Relaxed structures from a DFT study of Bi substituting for Al at the Σ7 (321)[-111] symmetric tilt grain boundary in fcc Al; one Bi atom per 0.30 nm² of boundary, pulled along its normal at 0 K with the lateral lattice held, 52-site bicrystal 4.9 Å across at its narrowest with boundaries 14 Å apart

They can include metastable forms, forms that only their symmetry keeps from distorting, and reference structures, such as a clean host or a free molecule. Many lattices were held, and may come from another functional. Learned potentials proposed many of the starting structures, and made any amorphous part.

A periodic cell (50 Al and 2 Bi atoms), relaxed in PBEsol with the lattice held, which leaves a tensile stress of 7.4 GPa along z:
52
Lattice="4.6375 4.338 0 -2.3188 4.338 0 0 0 34.8405" pbc="T T T"
Al 1.532 5.119 1.09
Bi -0.562 2.504 1.389
Al 2.605 2.914 2.765
Al 0.326 4.513 3.624
Al 0.304 1.653 4.188
Al 2.565 7.522 4.63
Al 2.61 4.744 5.319
Al 0.289 6.303 5.967
Al 0.257 3.488 6.468
Al 0.263 0.691 7.086
Al 2.574 6.589 7.662
Al 2.557 3.801 8.253
Al 0.24 5.347 8.855
Al 0.225 2.557 9.411
Al -2.093 4.103 10.006
Al 2.544 5.629 10.591
Al 2.528 2.831 11.191
Al 0.222 4.382 11.781
Al 0.209 1.593 12.361
Al 2.523 7.466 12.879
Al 2.465 4.637 13.565
Al 0.205 6.214 14.156
Al 0.247 0.671 15.142
Al 0.598 3.565 15.608
Al 2.621 6.584 15.706
Al 0.151 5.994 17.132
Al 0.775 3.542 18.51
Bi 2.87 6.158 18.81
Al -0.297 5.748 20.186
Al 1.982 4.15 21.044
Al 2.003 7.009 21.608
Al -0.259 1.14 22.05
Al -0.303 3.918 22.738
Al 2.018 2.359 23.385
Al 2.05 5.173 23.889
Al 2.044 7.97 24.506
Al -0.267 2.072 25.082
Al -0.25 4.86 25.672
Al 2.067 3.314 26.274
Al 2.082 6.104 26.831
Al 4.4 4.558 27.427
Al -0.237 3.032 28.01
Al -0.221 5.831 28.612
Al 2.085 4.279 29.201
Al 2.098 7.069 29.781
Al -0.216 1.195 30.299
Al -0.157 4.024 30.986
Al 2.103 2.447 31.576
Al 2.06 7.991 32.562
Al 1.71 5.097 33.029
Al -0.313 2.077 33.126
Al 2.157 2.668 34.552

A periodic cell (50 Al and 2 Bi atoms), relaxed in PBEsol with the lattice held, which leaves a tensile stress of 8.0 GPa along z:
52
Lattice="4.6375 4.338 0 -2.3188 4.338 0 0 0 35.7043" pbc="T T T"
Al 1.493 5.139 1.154
Bi -0.47 2.523 1.456
Al 2.553 2.91 2.856
Al 0.283 4.514 3.737
Al 0.259 1.653 4.332
Al 2.524 7.516 4.813
Al 2.553 4.722 5.46
Al 0.238 6.283 6.145
Al 0.206 3.466 6.645
Al 0.204 0.664 7.275
Al 2.522 6.558 7.863
Al 2.499 3.766 8.461
Al 0.175 5.309 9.065
Al 0.16 2.517 9.637
Al -2.16 4.059 10.242
Al 2.476 5.581 10.838
Al 2.456 2.781 11.444
Al 0.151 4.332 12.036
Al 0.137 1.533 12.627
Al 2.436 7.399 13.147
Al 2.367 4.572 13.875
Al 0.133 6.165 14.506
Al 0.181 0.596 15.412
Al 2.585 6.524 16.031
Al 0.566 3.512 16.066
Al 0.186 5.967 17.569
Al 0.814 3.518 19.004
Bi 2.778 6.134 19.314
Al -0.244 5.748 20.706
Al 2.021 4.142 21.59
Al 2.046 7.004 22.187
Al -0.217 1.142 22.663
Al -0.247 3.936 23.312
Al 2.068 2.374 23.999
Al 2.102 5.191 24.497
Al 2.103 7.994 25.127
Al -0.216 2.1 25.718
Al -0.191 4.891 26.314
Al 2.133 3.348 26.918
Al 2.146 6.14 27.491
Al 4.467 4.599 28.096
Al -0.168 3.077 28.691
Al -0.149 5.876 29.298
Al 2.157 4.326 29.889
Al 2.17 7.124 30.481
Al -0.131 1.257 31.001
Al -0.06 4.086 31.728
Al 2.173 2.492 32.361
Al 2.125 8.062 33.267
Al -0.278 2.135 33.886
Al 1.74 5.146 33.919
Al 2.124 2.692 35.421

A periodic cell (50 Al and 2 Bi atoms), relaxed in PBEsol with the lattice held, which leaves a tensile stress of 8.1 GPa along z:
52
Lattice="4.6375 4.338 0 -2.3188 4.338 0 0 0 36.1362" pbc="T T T"
Al 1.434 5.157 1.175
Bi -0.444 2.547 1.525
Al 2.514 2.921 2.915
Al 0.251 4.532 3.802
Al 0.23 1.668 4.422
Al 2.507 7.528 4.937
Al 2.518 4.719 5.52
Al 0.21 6.287 6.239
Al 0.183 3.473 6.746
Al 0.172 0.666 7.376
Al 2.494 6.555 7.962
Al 2.471 3.764 8.567
Al 0.144 5.305 9.17
Al 0.129 2.51 9.747
Al 2.446 8.387 10.353
Al 2.445 5.57 10.961
Al 2.425 2.771 11.561
Al 0.118 4.32 12.148
Al 0.106 1.522 12.747
Al 2.401 7.388 13.27
Al 2.325 4.56 14.009
Al 0.101 6.16 14.655
Al 0.152 0.581 15.529
Al 2.571 6.516 16.159
Al 0.568 3.498 16.282
Al 0.243 5.959 17.782
Al 0.878 3.506 19.248
Bi 2.749 6.116 19.613
Al -0.21 5.74 20.992
Al 2.055 4.129 21.88
Al 2.075 6.994 22.502
Al -0.201 1.133 23.013
Al -0.212 3.942 23.597
Al 2.094 2.374 24.318
Al 2.122 5.189 24.823
Al 2.132 7.996 25.454
Al -0.19 2.107 26.043
Al -0.166 4.898 26.646
Al 2.16 3.358 27.249
Al 2.175 6.152 27.825
Al -0.143 0.275 28.432
Al -0.141 3.092 29.036
Al -0.121 5.892 29.638
Al 2.185 4.342 30.228
Al 2.198 7.141 30.826
Al -0.097 1.275 31.347
Al -0.022 4.104 32.087
Al 2.201 2.504 32.733
Al 2.151 8.084 33.609
Al -0.266 2.15 34.24
Al 1.741 5.168 34.351
Al 2.074 2.706 35.848

A periodic cell (50 Al and 2 Bi atoms), relaxed in PBEsol with the lattice held, which leaves a tensile stress of 8.1 GPa along z:
52
Lattice="4.6375 4.338 0 -2.3188 4.338 0 0 0 36.3521" pbc="T T T"
Al 1.371 5.16 1.18
Bi -0.434 2.553 1.607
Al 2.506 2.926 2.963
Al 0.243 4.542 3.847
Al 0.229 1.67 4.49
Al 2.512 7.527 5.004
Al 2.512 4.711 5.548
Al 0.214 6.288 6.299
Al 0.186 3.476 6.801
Al 0.171 0.668 7.428
Al 2.499 6.558 8.017
Al 2.474 3.768 8.618
Al 0.148 5.308 9.223
Al 0.133 2.514 9.8
Al 2.451 8.39 10.404
Al 2.45 5.573 11.013
Al 2.431 2.774 11.61
Al 0.124 4.325 12.2
Al 0.11 1.528 12.795
Al 2.406 7.394 13.317
Al 2.327 4.561 14.062
Al 0.107 6.164 14.704
Al 0.162 0.587 15.572
Al 2.585 6.525 16.191
Al 0.601 3.492 16.377
Al 0.313 5.957 17.874
Al 0.954 3.5 19.361
Bi 2.747 6.101 19.799
Al -0.193 5.729 21.145
Al 2.063 4.111 22.039
Al 2.08 6.983 22.676
Al -0.203 1.126 23.192
Al -0.205 3.942 23.739
Al 2.096 2.366 24.486
Al 2.123 5.179 24.99
Al 2.136 7.987 25.621
Al -0.189 2.099 26.205
Al -0.165 4.89 26.808
Al 2.159 3.35 27.413
Al 2.175 6.144 27.99
Al -0.143 0.269 28.594
Al -0.143 3.087 29.205
Al -0.123 5.887 29.801
Al 2.184 4.336 30.388
Al 2.196 7.133 30.987
Al -0.099 1.267 31.507
Al -0.021 4.1 32.249
Al 2.201 2.498 32.891
Al 2.147 8.074 33.764
Al -0.274 2.137 34.38
Al 1.714 5.171 34.554
Al 2.012 2.705 36.047

A periodic cell (50 Al and 2 Bi atoms), relaxed in RPBE with the lattice held, which leaves a compressive stress of 2.3 GPa along z:
52
Lattice="4.6915 4.3885 0 -2.3458 4.3885 0 0 0 29.1288" pbc="T T T"
Al 1.391 1.747 0.469
Al 1.257 4.488 0.57
Bi -1.425 3.098 0.789
Al 3.426 4.667 2.123
Al 1.008 6.222 2.634
Al 1.032 3.332 3.079
Al -1.276 4.945 3.6
Al 3.4 6.537 4.166
Al 3.396 3.691 4.732
Al 1.062 5.244 5.254
Al 1.062 2.429 5.778
Al -1.281 4.014 6.308
Al 3.404 5.584 6.837
Al 1.064 7.144 7.379
Al 1.061 4.322 7.911
Al 1.06 1.496 8.438
Al -1.279 3.061 8.985
Al 3.402 4.634 9.513
Al 1.058 6.229 10.03
Al 1.063 3.385 10.559
Al -1.289 4.934 11.1
Al 3.406 6.493 11.663
Al 3.4 3.72 12.252
Al 1.082 5.311 12.66
Al 1.073 2.404 13.174
Al -1.29 3.958 13.761
Al 0.951 7.023 15.038
Al 1.083 4.282 15.136
Bi 3.766 5.671 15.348
Al -1.088 4.101 16.686
Al 1.329 2.546 17.199
Al 1.307 5.437 17.644
Al 3.615 3.824 18.162
Al -1.061 2.232 18.729
Al -1.057 5.078 19.295
Al 1.278 3.525 19.819
Al 1.279 6.341 20.342
Al 3.622 4.755 20.872
Al -1.064 3.186 21.4
Al 1.277 1.626 21.942
Al 1.28 4.447 22.474
Al 1.281 7.274 23.001
Al 3.621 5.708 23.549
Al -1.06 4.135 24.076
Al 1.284 2.54 24.594
Al 1.279 5.385 25.122
Al 3.632 3.836 25.665
Al -1.063 2.277 26.226
Al -1.057 5.05 26.816
Al 1.261 3.46 27.222
Al 1.271 6.367 27.738
Al 3.633 4.813 28.326

A periodic cell (50 Al and 2 Bi atoms), relaxed in RPBE with the lattice held, which leaves a tensile stress of 0.4 GPa along z:
52
Lattice="4.6915 4.3885 0 -2.3458 4.3885 0 0 0 30.0027" pbc="T T T"
Al 1.453 1.776 0.326
Al 1.298 4.512 0.541
Bi -1.415 3.111 0.934
Al 3.353 4.607 2.252
Al 0.909 6.149 2.727
Al 0.946 3.275 3.168
Al -1.364 4.891 3.788
Al 3.302 6.47 4.328
Al 3.294 3.62 4.899
Al 0.965 5.182 5.432
Al 0.955 2.376 5.971
Al -1.388 3.952 6.522
Al 3.3 5.521 7.054
Al 0.955 7.079 7.606
Al 0.954 4.262 8.153
Al 0.951 1.433 8.689
Al -1.39 3.002 9.25
Al 3.29 4.576 9.782
Al 0.944 6.164 10.315
Al 0.948 3.316 10.862
Al -1.409 4.871 11.42
Al 3.284 6.435 11.984
Al 3.286 3.657 12.568
Al 0.954 5.234 12.995
Al 0.931 2.344 13.544
Al -1.413 3.893 14.171
Al 0.885 6.998 15.326
Al 1.039 4.262 15.541
Bi 3.752 5.663 15.935
Al -1.014 4.165 17.254
Al 1.43 2.625 17.727
Al 1.392 5.498 18.169
Al 3.702 3.882 18.789
Al -0.965 2.302 19.329
Al -0.956 5.154 19.901
Al 1.372 3.591 20.432
Al 1.383 6.396 20.973
Al 3.726 4.82 21.523
Al -0.962 3.253 22.055
Al 1.383 1.695 22.608
Al 1.383 4.513 23.154
Al 1.387 7.341 23.69
Al 3.728 5.771 24.251
Al -0.953 4.198 24.784
Al 1.395 2.609 25.316
Al 1.39 5.456 25.863
Al 3.746 3.902 26.422
Al -0.946 2.338 26.984
Al -0.948 5.116 27.569
Al 1.383 3.538 27.998
Al 1.408 6.429 28.545
Al 3.751 4.88 29.171

A periodic cell (50 Al and 2 Bi atoms), relaxed in RPBE with the lattice held, which leaves a tensile stress of 2.1 GPa along z:
52
Lattice="4.6915 4.3885 0 -2.3458 4.3885 0 0 0 30.8766" pbc="T T T"
Al 1.532 1.786 0.198
Al 1.372 4.526 0.519
Bi -1.391 3.109 1.033
Al 3.301 4.566 2.387
Al 0.835 6.102 2.805
Al 0.878 3.255 3.309
Al -1.429 4.865 3.961
Al 3.216 6.438 4.488
Al 3.215 3.582 5.072
Al 0.886 5.155 5.615
Al 0.867 2.346 6.168
Al -1.476 3.919 6.734
Al 3.211 5.486 7.269
Al 0.862 7.042 7.836
Al 0.863 4.226 8.393
Al 0.856 1.396 8.937
Al -1.486 2.966 9.508
Al 3.194 4.536 10.049
Al 0.846 6.118 10.599
Al 0.844 3.27 11.163
Al -1.51 4.831 11.727
Al 3.18 6.395 12.292
Al 3.182 3.609 12.872
Al 0.845 5.178 13.34
Al 0.808 2.305 13.91
Al -1.524 3.853 14.537
Al 0.814 6.986 15.637
Al 0.973 4.245 15.956
Bi 3.736 5.659 16.473
Al -0.955 4.204 17.825
Al 1.509 2.668 18.242
Al 1.466 5.517 18.747
Al 3.774 3.905 19.399
Al -0.871 2.333 19.926
Al -0.869 5.189 20.511
Al 1.46 3.616 21.052
Al 1.478 6.425 21.606
Al 3.822 4.852 22.171
Al -0.865 3.285 22.707
Al 1.483 1.729 23.275
Al 1.482 4.546 23.831
Al 1.49 7.375 24.375
Al 3.831 5.804 24.946
Al -0.848 4.235 25.487
Al 1.5 2.653 26.037
Al 1.501 5.501 26.601
Al 3.855 3.94 27.165
Al -0.835 2.376 27.731
Al -0.837 5.162 28.309
Al 1.5 3.594 28.778
Al 1.537 6.466 29.348
Al 3.869 4.918 29.975

A periodic cell (50 Al and 2 Bi atoms), relaxed in RPBE with the lattice held, which leaves a tensile stress of 3.6 GPa along z:
52
Lattice="4.6915 4.3885 0 -2.3458 4.3885 0 0 0 31.7504" pbc="T T T"
Al 1.606 1.828 0.09
Al 1.449 4.58 0.479
Bi -1.351 3.123 1.136
Al 3.217 4.515 2.525
Al 0.754 6.051 2.889
Al 0.797 3.227 3.503
Al -1.513 4.831 4.125
Al 3.114 6.402 4.651
Al 3.128 3.546 5.26
Al 0.788 5.122 5.811
Al 0.767 2.306 6.372
Al -1.577 3.879 6.947
Al 3.108 5.445 7.488
Al 0.76 6.999 8.072
Al 0.761 4.18 8.635
Al 0.751 1.351 9.188
Al 3.099 7.309 9.765
Al 3.086 4.487 10.318
Al 0.739 6.063 10.884
Al 0.735 3.215 11.462
Al -1.62 4.779 12.025
Al 3.074 6.341 12.599
Al 3.068 3.545 13.181
Al 0.729 5.113 13.678
Al 0.683 2.252 14.272
Al -1.647 3.808 14.875
Al 0.738 6.947 15.966
Al 0.894 4.195 16.354
Bi 3.695 5.65 17.011
Al -0.873 4.259 18.401
Al 1.59 2.722 18.763
Al 1.547 5.547 19.379
Al 3.857 3.943 20
Al -0.769 2.373 20.528
Al -0.784 5.229 21.135
Al 1.556 3.653 21.687
Al 1.577 6.469 22.247
Al 3.92 4.896 22.822
Al -0.765 3.33 23.364
Al 1.585 1.776 23.947
Al 1.583 4.595 24.511
Al 1.593 7.424 25.064
Al -0.755 1.466 25.641
Al -0.742 4.288 26.193
Al 1.604 2.712 26.761
Al 1.609 5.56 27.337
Al 3.963 3.996 27.9
Al -0.73 2.434 28.475
Al -0.724 5.231 29.056
Al 1.616 3.663 29.553
Al 1.66 6.523 30.148
Al 3.992 4.966 30.752

A periodic cell (50 Al and 2 Bi atoms), relaxed in RPBE with the lattice held, which leaves a tensile stress of 4.3 GPa along z:
52
Lattice="4.6915 4.3885 0 -2.3458 4.3885 0 0 0 32.6243" pbc="T T T"
Al 1.736 5.342 0.497
Bi -1.048 3.281 1.111
Al 2.785 3.778 2.601
Al 0.478 5.386 3.191
Al 0.443 2.519 3.764
Al -1.907 4.103 4.235
Al 2.798 5.679 4.888
Al 2.805 2.847 5.495
Al 0.431 4.403 6.02
Al 0.439 1.579 6.605
Al 2.781 7.541 7.164
Al 2.769 4.715 7.739
Al 0.428 6.27 8.324
Al 0.425 3.448 8.882
Al 0.424 0.62 9.436
Al 2.767 6.569 10.006
Al 2.762 3.748 10.58
Al 0.418 5.32 11.172
Al 0.41 2.485 11.711
Al -1.937 4.046 12.282
Al 2.746 5.592 12.867
Al 2.73 2.781 13.461
Al 0.406 4.352 14.038
Al 0.346 1.53 14.564
Al 2.679 7.501 15.092
Al 0.431 6.189 16.259
Al 0.6 3.437 16.807
Bi 3.382 5.499 17.422
Al -0.447 5 18.914
Al 1.859 3.392 19.503
Al 1.894 6.26 20.078
Al 4.244 4.676 20.546
Al -0.461 3.101 21.2
Al -0.469 5.932 21.808
Al 1.906 4.376 22.332
Al 1.897 7.201 22.918
Al -0.444 1.238 23.477
Al -0.433 4.063 24.052
Al 1.909 2.509 24.636
Al 1.911 5.331 25.195
Al 1.913 8.159 25.749
Al -0.43 2.21 26.319
Al -0.426 5.031 26.893
Al 1.919 3.46 27.485
Al 1.927 6.294 28.025
Al 4.275 4.733 28.595
Al -0.409 3.187 29.18
Al -0.393 5.998 29.775
Al 1.931 4.426 30.351
Al 1.991 7.248 30.878
Al -0.342 1.277 31.405
Al 1.905 2.59 32.573

A periodic cell (50 Al and 2 Bi atoms), relaxed in RPBE with the lattice held, which leaves a tensile stress of 5.2 GPa along z:
52
Lattice="4.6915 4.3885 0 -2.3458 4.3885 0 0 0 33.4982" pbc="T T T"
Al 1.726 5.368 0.558
Bi -0.829 3.038 1.176
Al 2.693 3.691 2.715
Al 0.415 5.289 3.371
Al 0.369 2.401 3.936
Al -1.997 3.983 4.39
Al 2.716 5.566 5.085
Al 2.712 2.742 5.699
Al 0.337 4.293 6.219
Al 0.346 1.467 6.813
Al 2.688 7.431 7.379
Al 2.673 4.603 7.967
Al 0.329 6.156 8.556
Al 0.327 3.339 9.121
Al 0.328 0.51 9.684
Al 2.669 6.456 10.257
Al 2.663 3.627 10.842
Al 0.322 5.197 11.455
Al 0.311 2.362 11.991
Al -2.028 3.925 12.559
Al 2.649 5.461 13.156
Al 2.62 2.645 13.767
Al 0.324 4.232 14.403
Al 0.234 1.411 14.91
Al 2.593 7.378 15.36
Al 0.333 6.1 16.594
Al 0.612 3.405 17.304
Bi 3.177 5.728 17.924
Al -0.355 5.084 19.459
Al 1.922 3.485 20.117
Al 1.969 6.373 20.681
Al 4.335 4.792 21.132
Al -0.379 3.21 21.829
Al -0.375 6.033 22.444
Al 2.001 4.482 22.963
Al 1.991 7.309 23.557
Al -0.35 1.344 24.124
Al -0.335 4.172 24.713
Al 2.01 2.619 25.302
Al 2.011 5.436 25.865
Al 2.01 8.266 26.43
Al -0.33 2.32 27.001
Al -0.324 5.149 27.589
Al 2.017 3.579 28.202
Al 2.029 6.414 28.736
Al 4.368 4.851 29.304
Al -0.309 3.315 29.9
Al -0.279 6.131 30.513
Al 2.015 4.542 31.152
Al 2.107 7.365 31.654
Al -0.254 1.399 32.104
Al 2.009 2.673 33.342

A periodic cell (50 Al and 2 Bi atoms), relaxed in RPBE with the lattice held, which leaves a tensile stress of 6.1 GPa along z:
52
Lattice="4.6915 4.3885 0 -2.3458 4.3885 0 0 0 34.372" pbc="T T T"
Al 1.789 5.351 0.596
Bi -0.649 2.93 1.193
Al 2.64 3.66 2.848
Al 0.37 5.252 3.52
Al 0.31 2.356 4.069
Al -2.049 3.942 4.571
Al 2.659 5.519 5.263
Al 2.647 2.697 5.882
Al 0.278 4.244 6.41
Al 0.282 1.419 7.007
Al 2.623 7.381 7.585
Al 2.606 4.552 8.187
Al 0.258 6.105 8.774
Al 0.254 3.291 9.354
Al 0.254 0.462 9.93
Al 2.593 6.406 10.51
Al 2.585 3.572 11.106
Al 0.241 5.142 11.73
Al 0.231 2.306 12.272
Al 2.586 8.253 12.844
Al 2.558 5.397 13.443
Al 2.534 2.583 14.079
Al 0.257 4.188 14.784
Al 0.146 1.35 15.2
Al 2.519 7.307 15.674
Al 0.228 6.1 16.963
Al 0.573 3.434 17.792
Bi 3.009 5.854 18.375
Al -0.288 5.125 20.035
Al 1.982 3.532 20.704
Al 2.044 6.427 21.252
Al 4.401 4.84 21.755
Al -0.306 3.262 22.446
Al -0.294 6.085 23.065
Al 2.074 4.538 23.594
Al 2.07 7.363 24.189
Al -0.27 1.4 24.768
Al -0.254 4.228 25.37
Al 2.094 2.675 25.959
Al 2.098 5.489 26.537
Al 2.098 8.318 27.113
Al -0.241 2.375 27.693
Al -0.233 5.208 28.288
Al 2.11 3.638 28.913
Al 2.12 6.473 29.455
Al -0.235 0.527 30.028
Al -0.207 3.381 30.627
Al -0.184 6.195 31.263
Al 2.095 4.591 31.967
Al 2.203 7.43 32.381
Al -0.17 1.475 32.86
Al 2.124 2.68 34.147

A periodic cell (52 Al atoms), relaxed in r2SCAN with the lattice held, which leaves a tensile stress of 0.2 GPa along z:
52
Lattice="4.6057 4.3083 0 -2.3029 4.3083 0 0 0 28.5962" pbc="T T T"
Al 0.855 4.308 0.503
Al 0.967 1.6 0.656
Al -1.563 3.038 1.025
Al 3.217 4.652 1.957
Al 0.9 6.208 2.421
Al 0.885 3.338 2.987
Al -1.382 4.899 3.421
Al 3.206 6.477 4.003
Al 3.207 3.706 4.574
Al 0.904 5.234 5.08
Al 0.902 2.454 5.628
Al -1.39 4.01 6.151
Al 3.205 5.549 6.693
Al 0.91 7.088 7.223
Al 0.908 4.315 7.763
Al 0.907 1.542 8.291
Al -1.381 3.082 8.833
Al 3.207 4.618 9.379
Al 0.913 6.192 9.878
Al 0.932 3.389 10.454
Al -1.41 4.912 10.944
Al 3.217 6.474 11.499
Al 3.203 3.77 12.246
Al 0.917 5.336 12.467
Al 0.877 2.314 13.122
Al -1.249 3.941 13.608
Al 1.441 4.314 14.801
Al 1.326 7.021 14.953
Al 3.858 5.583 15.322
Al -0.922 3.972 16.256
Al 1.394 2.415 16.719
Al 1.408 5.284 17.285
Al 3.675 3.724 17.717
Al -0.912 2.145 18.299
Al -0.914 4.916 18.872
Al 1.39 3.387 19.378
Al 1.393 6.167 19.925
Al 3.684 4.61 20.448
Al -0.911 3.072 20.99
Al 1.384 1.533 21.521
Al 1.386 4.305 22.06
Al 1.388 7.078 22.589
Al 3.676 5.537 23.13
Al -0.912 4.001 23.676
Al 1.382 2.428 24.176
Al 1.363 5.229 24.75
Al 3.706 3.706 25.241
Al -0.921 2.144 25.796
Al -0.908 4.849 26.54
Al 1.378 3.283 26.766
Al 1.42 6.302 27.416
Al 3.547 4.674 27.906

A periodic cell (52 Al atoms), relaxed in r2SCAN with the lattice held, which leaves a tensile stress of 3.8 GPa along z:
52
Lattice="4.6057 4.3083 0 -2.3029 4.3083 0 0 0 29.454" pbc="T T T"
Al 0.911 4.308 0.531
Al 1 1.575 0.704
Al -1.551 3.002 1.046
Al 3.262 4.629 2.024
Al 0.936 6.173 2.537
Al 0.913 3.318 3.076
Al -1.356 4.874 3.552
Al 3.237 6.446 4.145
Al 3.232 3.679 4.719
Al 0.927 5.205 5.249
Al 0.925 2.43 5.8
Al -1.372 3.981 6.348
Al 3.222 5.52 6.896
Al 0.926 7.057 7.441
Al 0.921 4.288 7.991
Al 0.918 1.514 8.532
Al -1.374 3.054 9.092
Al 3.215 4.592 9.643
Al 0.916 6.156 10.168
Al 0.933 3.363 10.743
Al -1.411 4.884 11.261
Al 3.212 6.446 11.822
Al 3.21 3.723 12.57
Al 0.916 5.281 12.832
Al 0.872 2.32 13.465
Al -1.28 3.925 14.026
Al 1.38 4.311 15.258
Al 1.29 7.042 15.428
Al 3.841 5.615 15.778
Al -0.97 3.99 16.751
Al 1.357 2.446 17.264
Al 1.379 5.299 17.803
Al 3.648 3.744 18.278
Al -0.945 2.172 18.871
Al -0.94 4.938 19.446
Al 1.366 3.413 19.975
Al 1.367 6.188 20.526
Al 3.665 4.637 21.074
Al -0.93 3.097 21.623
Al 1.367 1.561 22.168
Al 1.371 4.331 22.718
Al 1.374 7.104 23.259
Al 3.666 5.563 23.818
Al -0.923 4.026 24.37
Al 1.377 2.462 24.895
Al 1.359 5.254 25.469
Al 3.703 3.734 25.987
Al -0.919 2.171 26.548
Al -0.918 4.893 27.299
Al 1.377 3.335 27.559
Al 1.421 6.297 28.19
Al 3.571 4.692 28.752

A periodic cell (52 Al atoms), relaxed in r2SCAN with the lattice held, which leaves a tensile stress of 5.7 GPa along z:
52
Lattice="4.6057 4.3083 0 -2.3029 4.3083 0 0 0 30.3119" pbc="T T T"
Al 1.038 1.545 0.687
Al 0.974 4.291 0.654
Al 2.992 7.248 0.698
Al 3.443 4.68 2.086
Al 1.16 6.218 2.66
Al 1.137 3.357 3.235
Al -1.153 4.911 3.682
Al -1.154 2.168 4.328
Al 3.451 3.711 4.888
Al 1.137 5.235 5.443
Al 1.141 2.455 6.008
Al -1.163 4.003 6.567
Al 3.432 5.542 7.122
Al 1.132 7.078 7.682
Al 1.128 4.307 8.241
Al 1.125 1.537 8.799
Al -1.176 3.074 9.36
Al 3.42 4.613 9.916
Al 1.115 6.161 10.472
Al 1.12 3.381 11.038
Al -1.196 4.904 11.594
Al 3.411 6.449 12.152
Al 3.41 3.705 12.808
Al 1.118 5.26 13.24
Al 1.095 2.392 13.824
Al -1.177 3.934 14.404
Al -0.695 1.38 15.849
Al 1.322 4.336 15.811
Al 1.258 7.081 15.838
Al -1.149 3.947 17.241
Al 1.133 2.408 17.816
Al 1.157 5.27 18.391
Al 3.447 3.717 18.837
Al 3.449 6.459 19.484
Al -1.156 4.916 20.044
Al 1.158 3.393 20.6
Al 1.154 6.173 21.164
Al 3.459 4.625 21.723
Al -1.136 3.086 22.278
Al 1.165 1.55 22.838
Al 1.168 4.32 23.397
Al 1.172 7.091 23.954
Al 3.473 5.555 24.516
Al -1.122 4.016 25.073
Al 1.182 2.467 25.628
Al 1.178 5.248 26.194
Al 3.495 3.725 26.749
Al -1.112 2.18 27.31
Al -1.112 4.924 27.968
Al 1.182 3.37 28.394
Al 1.205 6.237 28.98
Al 3.475 4.693 29.562

A periodic cell (52 Al atoms), relaxed in r2SCAN with the lattice held, which leaves a tensile stress of 7.1 GPa along z:
52
Lattice="4.6057 4.3083 0 -2.3029 4.3083 0 0 0 31.1698" pbc="T T T"
Al 0.953 4.29 0.613
Al 2.91 7.174 0.802
Al 0.976 1.51 0.99
Al 3.344 4.607 2.181
Al 1.062 6.153 2.772
Al 1.021 3.342 3.335
Al -1.274 4.889 3.862
Al 3.33 6.44 4.483
Al 3.323 3.667 5.029
Al 1.018 5.194 5.616
Al 1.019 2.414 6.181
Al -1.289 3.956 6.767
Al 3.309 5.491 7.322
Al 1.002 7.029 7.888
Al 1.002 4.257 8.455
Al 0.997 1.487 9.028
Al -1.307 3.022 9.598
Al 3.288 4.563 10.171
Al 0.979 6.104 10.725
Al 0.98 3.326 11.301
Al -1.336 4.849 11.872
Al 3.272 6.395 12.451
Al 3.282 3.631 13.083
Al 0.977 5.179 13.552
Al 0.951 2.345 14.128
Al -1.293 3.898 14.811
Al 1.346 4.34 16.198
Al -0.614 1.454 16.388
Al 1.322 7.119 16.57
Al -1.045 4.021 17.764
Al 1.237 2.476 18.355
Al 1.278 5.288 18.917
Al 3.573 3.741 19.443
Al -1.031 2.189 20.066
Al -1.024 4.962 20.611
Al 1.282 3.436 21.198
Al 1.28 6.215 21.763
Al 3.589 4.674 22.349
Al -1.009 3.138 22.904
Al 1.299 1.601 23.471
Al 1.298 4.372 24.038
Al 1.303 7.142 24.61
Al 3.608 5.608 25.18
Al -0.988 4.066 25.753
Al 1.322 2.525 26.307
Al 1.321 5.303 26.883
Al 3.636 3.781 27.454
Al -0.971 2.235 28.033
Al -0.981 4.999 28.662
Al 1.323 3.452 29.136
Al 1.35 6.284 29.71
Al 3.595 4.733 30.394

A periodic cell (52 Al atoms), relaxed in r2SCAN with the lattice held, which leaves a tensile stress of 8.4 GPa along z:
52
Lattice="4.6057 4.3083 0 -2.3029 4.3083 0 0 0 32.0277" pbc="T T T"
Al 0.932 4.296 0.625
Al 2.818 7.094 0.811
Al 0.921 1.49 1.163
Al 3.303 4.569 2.277
Al 1.033 6.125 2.886
Al 0.984 3.341 3.466
Al -1.317 4.887 4.022
Al 3.286 6.428 4.647
Al 3.28 3.65 5.181
Al 0.976 5.178 5.794
Al 0.978 2.397 6.366
Al -1.334 3.935 6.964
Al 3.267 5.468 7.525
Al 0.958 7.005 8.103
Al 0.96 4.232 8.675
Al 0.955 1.462 9.265
Al -1.351 2.995 9.838
Al 3.246 4.537 10.426
Al 0.935 6.072 10.986
Al 0.931 3.296 11.569
Al -1.378 4.819 12.156
Al 3.224 6.36 12.745
Al 3.237 3.584 13.339
Al 0.936 5.128 13.888
Al 0.902 2.323 14.44
Al -1.335 3.878 15.196
Al 1.376 4.332 16.639
Al -0.507 1.537 16.825
Al 1.388 7.139 17.176
Al -0.994 4.061 18.293
Al 1.277 2.504 18.901
Al 1.325 5.288 19.481
Al 3.626 3.742 20.036
Al -0.978 2.199 20.662
Al -0.972 4.979 21.196
Al 1.333 3.451 21.807
Al 1.33 6.232 22.38
Al 3.642 4.694 22.978
Al -0.958 3.161 23.538
Al 1.35 1.623 24.117
Al 1.348 4.396 24.689
Al 1.354 7.166 25.278
Al 3.66 5.633 25.851
Al -0.938 4.092 26.44
Al 1.374 2.557 27.001
Al 1.377 5.332 27.583
Al 3.686 3.809 28.169
Al -0.916 2.268 28.759
Al -0.929 5.044 29.353
Al 1.372 3.501 29.901
Al 1.406 6.306 30.453
Al 3.643 4.752 31.209
